Relaxed crystal structures

Rb2TeI6 (P4/mnc), relaxed in r2SCAN:
{"group": "P4/mnc", "cell": {"a": 8.103, "c": 12.314}, "sites": [["Rb", "4d", 0, 0.5, 0.25], ["Te", "2a", 0, 0, 0], ["I", "4e", 0, 0, 0.241], ["I", "8h", 0.2022, 0.3043, 0]]}

HgI2 (I-43m), relaxed in r2SCAN:
{"group": "I-43m", "cell": {"a": 12.673}, "sites": [["Hg", "12d", 0.25, 0.5, 0], ["I", "24g", 0.127, 0.127, 0.3631]]}

Hg2CdI6 (I-42m), relaxed in r2SCAN:
{"group": "I-42m", "cell": {"a": 12.685, "c": 12.663}, "sites": [["Cd", "4d", 0, 0.5, 0.25], ["Hg", "8g", 0.2501, 0, 0.5], ["I", "8i", 0.1271, 0.1271, 0.3635], ["I", "16j", 0.1262, 0.3643, 0.1278]]}

HgCd2I6 (I-42m), relaxed in r2SCAN:
{"group": "I-42m", "cell": {"a": 12.677, "c": 12.706}, "sites": [["Hg", "4d", 0, 0.5, 0.25], ["Cd", "8g", 0.2502, 0, 0.5], ["I", "8i", 0.1273, 0.1273, 0.3659], ["I", "16j", 0.1278, 0.3646, 0.1264]]}

CaI2 (P42/m), relaxed in r2SCAN:
{"group": "P4_2/m", "cell": {"a": 15.263, "c": 4.562}, "sites": [["Ca", "2c", 0, 0.5, 0], ["Ca", "4j", 0.2556, 0.482, 0.5], ["I", "4j", 0.0926, 0.6083, 0.5], ["I", "4j", 0.1632, 0.3739, 0], ["I", "4j", 0.3455, 0.589, 0]]}

CaYb2I6 (P42/m), relaxed in r2SCAN:
{"group": "P4_2/m", "cell": {"a": 15.2, "c": 4.527}, "sites": [["Ca", "2c", 0, 0.5, 0], ["Yb", "4j", 0.2551, 0.4818, 0.5], ["I", "4j", 0.0934, 0.6094, 0.5], ["I", "4j", 0.1633, 0.3726, 0], ["I", "4j", 0.3458, 0.5892, 0]]}

Ca2PbI6 (P42/m), relaxed in r2SCAN:
{"group": "P4_2/m", "cell": {"a": 15.39, "c": 4.598}, "sites": [["Pb", "2c", 0, 0.5, 0], ["Ca", "4j", 0.2582, 0.4816, 0.5], ["I", "4j", 0.0995, 0.611, 0.5], ["I", "4j", 0.1687, 0.3731, 0], ["I", "4j", 0.3473, 0.5869, 0]]}

PbEu2I6 (P42/m), relaxed in r2SCAN:
{"group": "P4_2/m", "cell": {"a": 15.816, "c": 4.729}, "sites": [["Pb", "2c", 0, 0.5, 0], ["Eu", "4j", 0.2555, 0.482, 0.5], ["I", "4j", 0.0926, 0.6081, 0.5], ["I", "4j", 0.1629, 0.3744, 0], ["I", "4j", 0.3452, 0.5898, 0]]}

Cs2PdI6 (I4/mmm), relaxed in r2SCAN:
{"group": "I4/mmm", "cell": {"a": 9.123, "c": 9.219}, "sites": [["Cs", "4d", 0, 0.5, 0.25], ["Pd", "2a", 0, 0, 0], ["I", "8h", 0.2056, 0.2056, 0], ["I", "4e", 0, 0, 0.3448]]}
